Relaxed surfaces of Mg2ZnIr5B2 (P4/mbm)

Miller indices refer to the conventional cell with roughly a = 9.4 Å, c = 2.9 Å. A slab's termination, or an adsorbate's site, needn't be the most stable one. Unless it was free, the lattice is the bulk crystal's, which may come from another functional.

A (110) slab (8 B, 20 Ir, 8 Mg and 4 Zn atoms), relaxed in r2SCAN:
40
Lattice="2.9194 0 0 0 13.2798 0 0 0 27.5998" pbc="T T F"
Zn 0 13.164 7.265
B 0 9.778 8.182
Ir 1.46 11.257 8.175
Mg 0 3.432 8.267
Ir 1.46 8.352 8.388
Ir 1.46 0.999 8.998
Ir 1.46 5.843 9.08
B 0 1.663 10.44
B 0 5.073 10.41
Ir 1.46 3.349 10.485
Ir 1.46 9.951 10.537
Mg 0 12.296 10.502
Mg 0 7.636 10.713
Ir 1.46 0.99 11.874
Ir 1.46 5.622 11.943
B 0 10.009 12.087
Mg 0 3.338 12.819
Ir 1.46 8.598 12.919
Ir 1.46 11.406 12.874
Zn 0 0.036 13.795
Zn 0 6.676 13.805
Ir 1.46 1.958 14.681
Ir 1.46 4.766 14.726
Mg 0 9.978 14.78
B 0 3.37 15.513
Ir 1.46 7.63 15.726
Ir 1.46 12.261 15.656
Mg 0 0.996 16.887
Ir 1.46 3.311 17.063
Mg 0 5.656 17.098
Ir 1.46 9.989 17.114
B 0 8.303 17.159
B 0 11.713 17.19
Ir 1.46 12.483 18.52
Ir 1.46 7.639 18.602
Ir 1.46 1.712 19.212
Mg 0 10.071 19.332
B 0 3.138 19.418
Ir 1.46 4.618 19.425
Zn 0 6.524 20.334

A (110) slab (8 B, 20 Ir, 8 Mg and 4 Zn atoms), relaxed in r2SCAN with the first 14 atoms held:
40
Lattice="2.9194 0 0 0 13.2798 0 0 0 26.6404" pbc="T T F"
Ir 1.46 7.599 11.901
Ir 1.46 12.32 11.901
B 0 3.32 12.166
Ir 1.46 1.899 12.841
Ir 1.46 4.741 12.841
Mg 0 9.96 12.826
Zn 0 0 13.8
Zn 0 6.64 13.8
Mg 0 3.32 14.773
Ir 1.46 8.539 14.759
Ir 1.46 11.381 14.759
B 0 9.96 15.433
Ir 1.46 0.959 15.699
Ir 1.46 5.681 15.699
Zn 0 0.018 7.19
Zn 0 6.622 7.19
Ir 1.46 1.846 8.238
Ir 1.46 4.794 8.238
Mg 0 9.96 8.267
B 0 3.32 8.608
Ir 1.46 7.618 9.02
Ir 1.46 12.302 9.02
Mg 0 0.984 10.522
Ir 1.46 3.32 10.514
Mg 0 5.656 10.522
B 0 8.279 10.474
Ir 1.46 9.96 10.512
B 0 11.641 10.474
Mg 0 7.648 16.981
Mg 0 12.272 16.981
Ir 1.46 3.32 17.11
Ir 1.46 9.96 17.058
B 0 1.585 17.211
B 0 5.054 17.211
Ir 1.46 0.783 18.538
Ir 1.46 5.857 18.538
Ir 1.46 8.464 19.247
Ir 1.46 11.456 19.247
Mg 0 3.32 19.309
B 0 9.96 19.334

A (210) slab (12 B, 30 Ir, 12 Mg and 6 Zn atoms), relaxed in r2SCAN with the first 26 atoms held:
60
Lattice="2.9194 0 0 0 20.9972 0 0 0 27.1711" pbc="T T F"
Mg 0 13.34 11.359
Ir 1.46 1.79 11.481
Ir 1.46 6.299 11.486
Ir 1.46 10.808 11.491
Zn 0 16.798 11.486
Mg 0 20.255 11.612
Mg 0 8.525 12.228
Ir 1.46 15.287 12.984
Ir 1.46 18.296 12.996
B 0 5.766 13.086
B 0 10.998 13.052
Ir 1.46 4.204 13.276
Zn 0 2.1 13.586
Ir 1.46 12.598 13.586
Ir 1.46 20.992 13.895
B 0 14.198 14.119
B 0 19.431 14.085
Ir 1.46 6.901 14.175
Ir 1.46 9.909 14.187
Mg 0 16.671 14.943
Mg 0 4.941 15.559
Ir 1.46 2.409 15.69
Zn 0 8.399 15.685
Ir 1.46 14.388 15.68
Ir 1.46 18.897 15.685
Mg 0 11.856 15.812
Mg 0 0.883 7.336
Ir 1.46 19.324 7.329
Ir 1.46 14.69 7.378
Mg 0 16.888 8.136
Ir 1.46 2.863 8.845
B 0 14.122 8.805
B 0 19.403 8.844
Ir 1.46 5.479 8.938
B 0 6.895 9.274
Zn 0 10.438 9.29
Ir 1.46 12.581 9.252
Ir 1.46 0.045 9.43
Ir 1.46 8.314 9.724
B 0 1.695 9.87
Ir 1.46 15.286 10.018
Ir 1.46 18.355 10.037
Mg 0 4.072 10.908
Mg 0 0.116 16.372
Ir 1.46 6.858 17.151
B 0 2.578 17.256
Ir 1.46 16.774 17.363
Ir 1.46 9.771 17.493
B 0 18.279 17.515
Ir 1.46 4.173 17.743
Ir 1.46 12.54 17.939
Zn 0 14.706 17.931
B 0 11.084 18.111
B 0 5.781 18.314
Ir 1.46 19.571 18.301
Ir 1.46 1.477 18.42
Mg 0 8.164 19.115
Mg 0 3.411 19.885
Ir 1.46 5.893 19.859
Zn 0 20.975 19.869

A (310) slab (16 B, 40 Ir, 16 Mg and 8 Zn atoms), relaxed in r2SCAN with the first 33 atoms held:
80
Lattice="2.9194 0 0 0 29.6945 0 0 0 26.952" pbc="T T F"
Ir 1.46 16.554 11.099
Ir 1.46 25.025 11.106
Ir 1.46 8.917 11.526
B 0 20.81 11.638
Mg 0 11.442 11.754
Mg 0 6.553 11.933
B 0 25.995 12.345
Zn 0 0 12.368
Ir 1.46 2.127 12.359
B 0 3.7 12.392
Zn 0 14.847 12.368
Ir 1.46 27.567 12.377
Mg 0 23.141 12.804
Mg 0 18.252 12.982
B 0 8.885 13.099
Ir 1.46 20.777 13.211
Ir 1.46 4.67 13.631
Ir 1.46 13.14 13.638
Ir 1.46 10.393 13.853
Ir 1.46 25.24 13.853
Ir 1.46 7.646 14.069
Ir 1.46 16.116 14.076
Ir 1.46 0.009 14.496
B 0 11.902 14.607
Mg 0 2.534 14.724
Mg 0 27.339 14.903
Zn 0 5.939 15.338
B 0 17.086 15.314
Ir 1.46 18.659 15.347
Zn 0 20.786 15.338
Ir 1.46 22.913 15.329
B 0 24.486 15.362
Mg 0 14.233 15.773
B 0 26.868 7.709
Ir 1.46 28.377 7.828
Ir 1.46 1.537 7.915
Ir 1.46 4.123 8.329
Ir 1.46 25.64 8.409
B 0 0.216 8.577
Ir 1.46 17.922 8.58
B 0 5.511 8.711
Mg 0 20.375 8.914
Mg 0 15.557 8.981
Zn 0 23.637 9.223
Zn 0 8.907 9.277
Ir 1.46 6.76 9.478
Ir 1.46 11.053 9.556
B 0 12.521 9.586
Mg 0 2.348 10.032
B 0 17.8 10.128
Mg 0 27.337 10.104
Ir 1.46 0.008 10.231
Ir 1.46 13.738 10.371
Ir 1.46 22.067 10.641
Ir 1.46 4.45 10.938
Ir 1.46 19.302 10.933
Mg 0 9.291 15.879
B 0 29.679 16.078
Ir 1.46 11.841 16.196
Ir 1.46 4.212 16.558
Ir 1.46 25.447 16.633
Ir 1.46 1.487 16.787
Ir 1.46 16.37 16.79
Ir 1.46 7.211 17.002
Ir 1.46 28.417 17.081
Ir 1.46 20.871 17.425
B 0 3.036 17.605
Mg 0 23.206 17.623
Mg 0 18.531 17.86
Ir 1.46 9.775 18.101
Ir 1.46 13.97 18.118
Zn 0 26.721 18.293
B 0 8.195 18.359
Zn 0 11.862 18.475
B 0 15.462 18.48
Mg 0 5.39 18.657
Mg 0 0.453 18.814
Ir 1.46 2.884 19.119
Ir 1.46 16.597 19.415
Ir 1.46 7.454 19.702

A (100) slab (8 B, 20 Ir, 8 Mg and 4 Zn atoms), relaxed in r2SCAN with the first 20 atoms held:
40
Lattice="2.9194 0 0 0 9.3902 0 0 0 32.4362" pbc="T T F"
Ir 1.46 7.369 11.855
B 0 5.888 12.383
Mg 0 3.036 12.85
Ir 1.46 0.664 13.212
Ir 1.46 5.359 13.865
Mg 0 7.731 14.227
B 0 1.193 14.693
Ir 1.46 2.674 15.222
Ir 1.46 0 15.886
Zn 0 4.695 15.886
Ir 1.46 6.716 16.55
B 0 8.198 17.079
Mg 0 1.659 17.545
Ir 1.46 4.031 17.907
Ir 1.46 8.726 18.56
Mg 0 6.354 18.922
B 0 3.503 19.389
Ir 1.46 2.021 19.917
Zn 0 0 20.581
Ir 1.46 4.695 20.581
Ir 1.46 6.509 7.451
B 0 7.905 7.832
Mg 0 1.751 8.201
Ir 1.46 4.173 8.545
Ir 1.46 8.913 8.902
Mg 0 6.424 9.736
B 0 3.518 9.958
Ir 1.46 2.029 10.487
Zn 0 9.377 11.099
Ir 1.46 4.666 11.23
Ir 1.46 7.364 21.274
B 0 5.914 21.787
Mg 0 2.963 22.152
Ir 1.46 0.632 22.595
Ir 1.46 5.314 23.253
Mg 0 7.759 23.63
B 0 1.176 24.159
Ir 1.46 2.746 24.434
Ir 1.46 0.061 25.232
Zn 0 4.67 25.253

A (110) slab with H added as an adsorbate (24 B, 1 H, 60 Ir, 24 Mg and 12 Zn atoms), relaxed in r2SCAN with the first 63 atoms held:
121
Lattice="8.7583 0 0 0 13.2798 0 0 0 27.5998" pbc="T T F"
Zn 0 13.164 6.015
Zn 2.919 13.164 6.015
Zn 5.839 13.164 6.015
B 0 9.778 6.932
B 2.919 9.778 6.932
B 5.839 9.778 6.932
Ir 1.46 11.257 6.925
Ir 4.379 11.257 6.925
Ir 7.299 11.257 6.925
Mg 0 3.432 7.017
Mg 2.919 3.432 7.017
Mg 5.839 3.432 7.017
Ir 1.46 8.352 7.138
Ir 4.379 8.352 7.138
Ir 7.299 8.352 7.138
Ir 1.46 0.999 7.748
Ir 4.379 0.999 7.748
Ir 7.299 0.999 7.748
Ir 1.46 5.843 7.83
Ir 4.379 5.843 7.83
Ir 7.299 5.843 7.83
B 0 1.663 9.19
B 2.919 1.663 9.19
B 5.839 1.663 9.19
Ir 1.46 3.349 9.235
Ir 4.379 3.349 9.235
Ir 7.299 3.349 9.235
B 0 5.073 9.16
B 2.919 5.073 9.16
B 5.839 5.073 9.16
Ir 1.46 9.951 9.287
Ir 4.379 9.951 9.287
Ir 7.299 9.951 9.287
Mg 0 12.296 9.252
Mg 2.919 12.296 9.252
Mg 5.839 12.296 9.252
Mg 0 7.636 9.463
Mg 2.919 7.636 9.463
Mg 5.839 7.636 9.463
Ir 1.46 0.99 10.624
Ir 4.379 0.99 10.624
Ir 7.299 0.99 10.624
Ir 1.46 5.622 10.693
Ir 4.379 5.622 10.693
Ir 7.299 5.622 10.693
B 0 10.009 10.837
B 2.919 10.009 10.837
B 5.839 10.009 10.837
Mg 0 3.338 11.569
Mg 2.919 3.338 11.569
Mg 5.839 3.338 11.569
Ir 1.46 11.406 11.624
Ir 4.379 11.406 11.624
Ir 7.299 11.406 11.624
Ir 1.46 8.598 11.669
Ir 4.379 8.598 11.669
Ir 7.299 8.598 11.669
Zn 0 0.036 12.545
Zn 2.919 0.036 12.545
Zn 5.839 0.036 12.545
Zn 0 6.676 12.555
Zn 2.919 6.676 12.555
Zn 5.839 6.676 12.555
Ir 7.301 1.95 13.444
Ir 1.456 1.952 13.443
Ir 4.381 1.951 13.445
Ir 1.454 4.762 13.465
Ir 4.384 4.765 13.475
Ir 7.299 4.77 13.475
Mg 2.919 9.994 13.531
Mg 5.84 9.995 13.531
Mg 8.757 9.994 13.531
B 2.92 3.362 14.229
B 5.851 3.365 14.243
B 8.747 3.362 14.244
Ir 1.457 12.285 14.425
Ir 4.379 12.282 14.409
Ir 7.3 12.286 14.412
Ir 4.383 7.645 14.464
Ir 7.298 7.638 14.471
Ir 1.456 7.659 14.459
Mg 0.017 1.003 15.687
Mg 2.909 0.985 15.658
Mg 5.835 1.007 15.656
Ir 1.471 3.338 15.811
Ir 4.362 3.324 15.815
Ir 7.3 3.327 15.825
Mg 2.922 5.694 15.814
Mg 5.836 5.671 15.856
Mg 8.757 5.679 15.851
B 0 8.317 15.913
B 2.92 8.318 15.908
B 5.839 8.308 15.915
Ir 1.46 10 15.86
Ir 4.379 9.995 15.853
Ir 7.297 9.997 15.857
B 2.938 11.699 15.938
B 5.841 11.718 15.94
B 8.738 11.702 15.94
Ir 1.462 7.643 17.343
Ir 4.377 7.652 17.347
Ir 1.458 12.405 17.304
Ir 4.391 12.48 17.272
Ir 7.291 12.496 17.27
Ir 7.299 7.649 17.351
B 2.942 3.164 17.826
Ir 1.464 1.748 18.017
Ir 4.39 1.71 17.965
Ir 7.292 1.726 17.975
Ir 1.451 4.612 18.143
Mg 0.001 10.046 18.081
Mg 2.92 10.068 18.079
Mg 5.838 10.064 18.072
Ir 4.395 4.627 18.159
Ir 7.293 4.608 18.195
B 5.83 3.126 18.296
B 8.75 3.135 18.286
H 1.477 0.057 18.739
Zn 0.005 6.522 19.062
Zn 2.917 6.509 19.068
Zn 5.836 6.538 19.074

A (110) slab with H added as an adsorbate (24 B, 1 H, 60 Ir, 24 Mg and 12 Zn atoms), relaxed in r2SCAN with the first 63 atoms held:
121
Lattice="8.7583 0 0 0 13.2798 0 0 0 27.5998" pbc="T T F"
Zn 0 13.164 6.015
Zn 2.919 13.164 6.015
Zn 5.839 13.164 6.015
B 0 9.778 6.932
B 2.919 9.778 6.932
B 5.839 9.778 6.932
Ir 1.46 11.257 6.925
Ir 4.379 11.257 6.925
Ir 7.299 11.257 6.925
Mg 0 3.432 7.017
Mg 2.919 3.432 7.017
Mg 5.839 3.432 7.017
Ir 1.46 8.352 7.138
Ir 4.379 8.352 7.138
Ir 7.299 8.352 7.138
Ir 1.46 0.999 7.748
Ir 4.379 0.999 7.748
Ir 7.299 0.999 7.748
Ir 1.46 5.843 7.83
Ir 4.379 5.843 7.83
Ir 7.299 5.843 7.83
B 0 1.663 9.19
B 2.919 1.663 9.19
B 5.839 1.663 9.19
Ir 1.46 3.349 9.235
Ir 4.379 3.349 9.235
Ir 7.299 3.349 9.235
B 0 5.073 9.16
B 2.919 5.073 9.16
B 5.839 5.073 9.16
Ir 1.46 9.951 9.287
Ir 4.379 9.951 9.287
Ir 7.299 9.951 9.287
Mg 0 12.296 9.252
Mg 2.919 12.296 9.252
Mg 5.839 12.296 9.252
Mg 0 7.636 9.463
Mg 2.919 7.636 9.463
Mg 5.839 7.636 9.463
Ir 1.46 0.99 10.624
Ir 4.379 0.99 10.624
Ir 7.299 0.99 10.624
Ir 1.46 5.622 10.693
Ir 4.379 5.622 10.693
Ir 7.299 5.622 10.693
B 0 10.009 10.837
B 2.919 10.009 10.837
B 5.839 10.009 10.837
Mg 0 3.338 11.569
Mg 2.919 3.338 11.569
Mg 5.839 3.338 11.569
Ir 1.46 11.406 11.624
Ir 4.379 11.406 11.624
Ir 7.299 11.406 11.624
Ir 1.46 8.598 11.669
Ir 4.379 8.598 11.669
Ir 7.299 8.598 11.669
Zn 0 0.036 12.545
Zn 2.919 0.036 12.545
Zn 5.839 0.036 12.545
Zn 0 6.676 12.555
Zn 2.919 6.676 12.555
Zn 5.839 6.676 12.555
Ir 4.379 1.95 13.442
Ir 1.463 1.954 13.439
Ir 7.296 1.954 13.439
Ir 1.464 4.768 13.48
Ir 4.379 4.77 13.48
Ir 7.294 4.768 13.48
Mg 0 9.987 13.534
Mg 2.919 9.986 13.534
Mg 5.839 9.986 13.534
B 0 3.366 14.234
B 2.928 3.363 14.246
B 5.831 3.363 14.246
Ir 1.465 12.279 14.419
Ir 4.379 12.277 14.405
Ir 7.294 12.279 14.419
Ir 1.462 7.634 14.471
Ir 4.379 7.63 14.474
Ir 7.297 7.634 14.471
Mg 0 0.987 15.634
Mg 2.914 0.996 15.657
Mg 5.844 0.996 15.657
Ir 1.447 3.319 15.817
Ir 4.379 3.318 15.824
Ir 7.311 3.319 15.817
Mg 0 5.68 15.828
Mg 2.918 5.667 15.856
Mg 5.84 5.667 15.856
B 0 8.303 15.912
B 2.919 8.31 15.911
B 5.84 8.31 15.911
Ir 1.457 9.99 15.863
Ir 4.379 9.995 15.857
Ir 7.302 9.99 15.863
B 0 11.701 15.912
B 2.927 11.696 15.934
B 5.831 11.696 15.934
Ir 1.445 12.458 17.308
Ir 4.379 12.496 17.26
Ir 7.313 12.458 17.308
Ir 1.464 7.643 17.353
Ir 7.295 7.643 17.353
Ir 4.379 7.65 17.351
B 0 3.158 17.88
Ir 1.468 1.721 17.962
Ir 4.379 1.718 17.977
Ir 7.29 1.721 17.962
Mg 0 9.969 18.083
Mg 2.92 10.064 18.074
Mg 5.838 10.064 18.074
Ir 1.468 4.623 18.161
Ir 4.379 4.602 18.185
Ir 7.29 4.623 18.161
B 2.913 3.129 18.272
B 5.845 3.129 18.272
H 0 12.358 18.409
Zn 0 6.512 19.075
Zn 2.927 6.527 19.074
Zn 5.832 6.527 19.074

A (110) slab with CO added as an adsorbate (24 B, 1 C, 60 Ir, 24 Mg, 1 O and 12 Zn atoms), relaxed in r2SCAN with the first 63 atoms held:
122
Lattice="8.7583 0 0 0 13.2798 0 0 0 27.5998" pbc="T T F"
Zn 0 13.164 6.015
Zn 2.919 13.164 6.015
Zn 5.839 13.164 6.015
B 0 9.778 6.932
B 2.919 9.778 6.932
B 5.839 9.778 6.932
Ir 1.46 11.257 6.925
Ir 4.379 11.257 6.925
Ir 7.299 11.257 6.925
Mg 0 3.432 7.017
Mg 2.919 3.432 7.017
Mg 5.839 3.432 7.017
Ir 1.46 8.352 7.138
Ir 4.379 8.352 7.138
Ir 7.299 8.352 7.138
Ir 1.46 0.999 7.748
Ir 4.379 0.999 7.748
Ir 7.299 0.999 7.748
Ir 1.46 5.843 7.83
Ir 4.379 5.843 7.83
Ir 7.299 5.843 7.83
B 0 1.663 9.19
B 2.919 1.663 9.19
B 5.839 1.663 9.19
Ir 1.46 3.349 9.235
Ir 4.379 3.349 9.235
Ir 7.299 3.349 9.235
B 0 5.073 9.16
B 2.919 5.073 9.16
B 5.839 5.073 9.16
Ir 1.46 9.951 9.287
Ir 4.379 9.951 9.287
Ir 7.299 9.951 9.287
Mg 0 12.296 9.252
Mg 2.919 12.296 9.252
Mg 5.839 12.296 9.252
Mg 0 7.636 9.463
Mg 2.919 7.636 9.463
Mg 5.839 7.636 9.463
Ir 1.46 0.99 10.624
Ir 4.379 0.99 10.624
Ir 7.299 0.99 10.624
Ir 1.46 5.622 10.693
Ir 4.379 5.622 10.693
Ir 7.299 5.622 10.693
B 0 10.009 10.837
B 2.919 10.009 10.837
B 5.839 10.009 10.837
Mg 0 3.338 11.569
Mg 2.919 3.338 11.569
Mg 5.839 3.338 11.569
Ir 1.46 11.406 11.624
Ir 4.379 11.406 11.624
Ir 7.299 11.406 11.624
Ir 1.46 8.598 11.669
Ir 4.379 8.598 11.669
Ir 7.299 8.598 11.669
Zn 0 0.036 12.545
Zn 2.919 0.036 12.545
Zn 5.839 0.036 12.545
Zn 0 6.676 12.555
Zn 2.919 6.676 12.555
Zn 5.839 6.676 12.555
Ir 1.456 1.948 13.449
Ir 4.383 1.948 13.452
Ir 7.3 1.945 13.452
Ir 1.456 4.759 13.46
Ir 4.385 4.762 13.47
Ir 7.3 4.768 13.469
Mg 0 10.009 13.539
Mg 2.917 10.009 13.539
Mg 5.84 10.008 13.535
B 2.922 3.356 14.225
B 5.853 3.366 14.243
B 8.743 3.356 14.239
Ir 4.379 12.299 14.413
Ir 7.298 12.304 14.416
Ir 1.456 7.682 14.455
Ir 4.382 7.657 14.458
Ir 7.297 7.651 14.465
Ir 1.455 12.32 14.459
Mg 0.019 1.014 15.716
Mg 2.906 0.997 15.683
Mg 5.835 1.017 15.671
Ir 4.358 3.331 15.819
Ir 7.302 3.335 15.828
Ir 1.475 3.351 15.807
Mg 2.924 5.706 15.796
Mg 5.834 5.678 15.84
Mg 8.752 5.691 15.835
B 2.921 8.325 15.903
B 5.838 8.311 15.906
B 8.754 8.323 15.908
Ir 1.459 10.017 15.888
Ir 4.381 10.003 15.861
Ir 7.298 10.006 15.865
B 2.95 11.693 15.917
B 5.841 11.721 15.94
B 8.726 11.698 15.919
Ir 1.46 7.639 17.336
Ir 4.377 7.654 17.343
Ir 4.387 12.485 17.272
Ir 7.297 12.502 17.271
Ir 7.295 7.657 17.35
Ir 1.465 12.378 17.378
B 2.948 3.196 17.783
Ir 4.379 1.725 17.981
Ir 7.287 1.743 17.993
Ir 1.458 1.779 18.083
Ir 1.445 4.628 18.126
Mg 2.926 10.026 18.093
Mg 8.755 10.02 18.097
Mg 5.839 10.074 18.078
Ir 7.276 4.634 18.189
Ir 4.393 4.654 18.155
B 5.82 3.144 18.302
B 8.727 3.176 18.283
Zn 2.915 6.522 19.073
Zn 8.757 6.538 19.067
Zn 5.833 6.567 19.086
C 1.517 13.217 19.125
O 1.542 13.199 20.301

A (110) slab with CO added as an adsorbate (24 B, 1 C, 60 Ir, 24 Mg, 1 O and 12 Zn atoms), relaxed in r2SCAN with the first 63 atoms held:
122
Lattice="8.7583 0 0 0 13.2798 0 0 0 27.5998" pbc="T T F"
Zn 0 13.164 6.015
Zn 2.919 13.164 6.015
Zn 5.839 13.164 6.015
B 0 9.778 6.932
B 2.919 9.778 6.932
B 5.839 9.778 6.932
Ir 1.46 11.257 6.925
Ir 4.379 11.257 6.925
Ir 7.299 11.257 6.925
Mg 0 3.432 7.017
Mg 2.919 3.432 7.017
Mg 5.839 3.432 7.017
Ir 1.46 8.352 7.138
Ir 4.379 8.352 7.138
Ir 7.299 8.352 7.138
Ir 1.46 0.999 7.748
Ir 4.379 0.999 7.748
Ir 7.299 0.999 7.748
Ir 1.46 5.843 7.83
Ir 4.379 5.843 7.83
Ir 7.299 5.843 7.83
B 0 1.663 9.19
B 2.919 1.663 9.19
B 5.839 1.663 9.19
Ir 1.46 3.349 9.235
Ir 4.379 3.349 9.235
Ir 7.299 3.349 9.235
B 0 5.073 9.16
B 2.919 5.073 9.16
B 5.839 5.073 9.16
Ir 1.46 9.951 9.287
Ir 4.379 9.951 9.287
Ir 7.299 9.951 9.287
Mg 0 12.296 9.252
Mg 2.919 12.296 9.252
Mg 5.839 12.296 9.252
Mg 0 7.636 9.463
Mg 2.919 7.636 9.463
Mg 5.839 7.636 9.463
Ir 1.46 0.99 10.624
Ir 4.379 0.99 10.624
Ir 7.299 0.99 10.624
Ir 1.46 5.622 10.693
Ir 4.379 5.622 10.693
Ir 7.299 5.622 10.693
B 0 10.009 10.837
B 2.919 10.009 10.837
B 5.839 10.009 10.837
Mg 0 3.338 11.569
Mg 2.919 3.338 11.569
Mg 5.839 3.338 11.569
Ir 1.46 11.406 11.624
Ir 4.379 11.406 11.624
Ir 7.299 11.406 11.624
Ir 1.46 8.598 11.669
Ir 4.379 8.598 11.669
Ir 7.299 8.598 11.669
Zn 0 0.036 12.545
Zn 2.919 0.036 12.545
Zn 5.839 0.036 12.545
Zn 0 6.676 12.555
Zn 2.919 6.676 12.555
Zn 5.839 6.676 12.555
Ir 1.457 1.949 13.444
Ir 7.299 1.948 13.44
Ir 4.381 1.95 13.437
Ir 1.455 4.766 13.462
Ir 4.384 4.764 13.463
Ir 7.298 4.767 13.464
Mg 0.007 10.004 13.549
Mg 2.915 10.006 13.547
Mg 5.833 9.996 13.548
B 2.918 3.367 14.223
B 5.849 3.363 14.235
B 8.75 3.366 14.236
Ir 4.379 12.274 14.412
Ir 7.297 12.287 14.41
Ir 7.3 7.646 14.462
Ir 1.458 7.669 14.463
Ir 4.381 7.657 14.461
Ir 1.452 12.324 14.503
Mg 2.925 1.01 15.634
Mg 5.838 1.011 15.654
Mg 8.757 1.029 15.658
Ir 1.473 3.341 15.808
Ir 4.366 3.329 15.807
Ir 7.298 3.33 15.817
Mg 2.922 5.684 15.788
Mg 5.841 5.663 15.817
Mg 8.755 5.669 15.814
B 2.922 8.294 15.915
B 5.839 8.309 15.898
B 8.757 8.307 15.905
Ir 1.478 9.997 15.927
Ir 4.353 9.995 15.917
Ir 7.299 9.995 15.874
B 2.946 11.688 15.932
B 5.849 11.707 15.934
B 8.73 11.683 15.92
Ir 4.405 12.526 17.236
Ir 1.442 7.586 17.34
Ir 4.407 7.591 17.335
Ir 7.29 7.632 17.343
Ir 7.321 12.502 17.263
Ir 1.484 12.427 17.419
B 2.922 3.189 17.818
Ir 1.462 1.744 17.956
Ir 4.385 1.741 17.965
Ir 7.299 1.732 17.974
Ir 1.448 4.649 18.134
Ir 4.396 4.639 18.141
Mg 8.73 9.916 18.076
Mg 5.849 10.117 18.069
B 0.006 3.149 18.218
Ir 7.295 4.613 18.179
Mg 2.949 9.643 18.22
B 5.834 3.141 18.3
C 1.98 11.78 19.024
Zn 2.93 6.504 19.081
Zn 5.853 6.525 19.097
Zn 8.736 6.524 19.09
O 2.397 11.034 19.868

A (110) slab (24 B, 60 Ir, 24 Mg and 12 Zn atoms), relaxed in r2SCAN with the first 63 atoms held:
120
Lattice="8.7583 0 0 0 13.2798 0 0 0 27.5998" pbc="T T F"
Zn 0 13.164 6.015
Zn 2.919 13.164 6.015
Zn 5.839 13.164 6.015
B 0 9.778 6.932
B 2.919 9.778 6.932
B 5.839 9.778 6.932
Ir 1.46 11.257 6.925
Ir 4.379 11.257 6.925
Ir 7.299 11.257 6.925
Mg 0 3.432 7.017
Mg 2.919 3.432 7.017
Mg 5.839 3.432 7.017
Ir 1.46 8.352 7.138
Ir 4.379 8.352 7.138
Ir 7.299 8.352 7.138
Ir 1.46 0.999 7.748
Ir 4.379 0.999 7.748
Ir 7.299 0.999 7.748
Ir 1.46 5.843 7.83
Ir 4.379 5.843 7.83
Ir 7.299 5.843 7.83
B 0 1.663 9.19
B 2.919 1.663 9.19
B 5.839 1.663 9.19
Ir 1.46 3.349 9.235
Ir 4.379 3.349 9.235
Ir 7.299 3.349 9.235
B 0 5.073 9.16
B 2.919 5.073 9.16
B 5.839 5.073 9.16
Ir 1.46 9.951 9.287
Ir 4.379 9.951 9.287
Ir 7.299 9.951 9.287
Mg 0 12.296 9.252
Mg 2.919 12.296 9.252
Mg 5.839 12.296 9.252
Mg 0 7.636 9.463
Mg 2.919 7.636 9.463
Mg 5.839 7.636 9.463
Ir 1.46 0.99 10.624
Ir 4.379 0.99 10.624
Ir 7.299 0.99 10.624
Ir 1.46 5.622 10.693
Ir 4.379 5.622 10.693
Ir 7.299 5.622 10.693
B 0 10.009 10.837
B 2.919 10.009 10.837
B 5.839 10.009 10.837
Mg 0 3.338 11.569
Mg 2.919 3.338 11.569
Mg 5.839 3.338 11.569
Ir 1.46 11.406 11.624
Ir 4.379 11.406 11.624
Ir 7.299 11.406 11.624
Ir 1.46 8.598 11.669
Ir 4.379 8.598 11.669
Ir 7.299 8.598 11.669
Zn 0 0.036 12.545
Zn 2.919 0.036 12.545
Zn 5.839 0.036 12.545
Zn 0 6.676 12.555
Zn 2.919 6.676 12.555
Zn 5.839 6.676 12.555
Ir 1.459 1.957 13.432
Ir 4.379 1.957 13.431
Ir 7.298 1.957 13.432
Ir 1.459 4.77 13.483
Ir 4.379 4.77 13.483
Ir 7.298 4.77 13.484
Mg 0 9.973 13.529
Mg 2.919 9.973 13.529
Mg 5.839 9.974 13.529
B 0 3.366 14.252
B 2.919 3.366 14.25
B 5.839 3.366 14.252
Ir 1.459 12.258 14.402
Ir 4.379 12.258 14.402
Ir 7.298 12.259 14.402
Ir 1.459 7.625 14.475
Ir 4.379 7.625 14.475
Ir 7.298 7.625 14.475
Mg 0 0.986 15.635
Mg 2.919 0.985 15.633
Mg 5.838 0.986 15.635
Ir 1.461 3.31 15.819
Ir 4.378 3.31 15.819
Ir 7.298 3.312 15.82
Mg 0 5.666 15.862
Mg 2.919 5.666 15.86
Mg 5.838 5.666 15.862
B 0 8.308 15.917
B 2.919 8.308 15.917
B 5.839 8.308 15.917
Ir 1.459 9.986 15.851
Ir 4.379 9.986 15.851
Ir 7.298 9.987 15.852
B 0 11.709 15.944
B 2.919 11.708 15.943
B 5.839 11.708 15.945
Ir 1.46 12.474 17.266
Ir 4.379 12.474 17.266
Ir 7.298 12.476 17.266
Ir 1.459 7.648 17.353
Ir 4.379 7.648 17.353
Ir 7.298 7.648 17.353
Ir 1.459 1.702 17.957
Ir 4.38 1.702 17.958
Ir 7.298 1.704 17.959
Mg 0 10.072 18.076
Mg 2.919 10.075 18.076
Mg 5.838 10.072 18.076
B 0 3.111 18.22
B 2.919 3.113 18.19
B 5.839 3.111 18.218
Ir 1.458 4.59 18.181
Ir 4.38 4.59 18.181
Ir 7.299 4.588 18.186
Zn 0 6.509 19.062
Zn 2.919 6.507 19.062
Zn 5.839 6.509 19.062
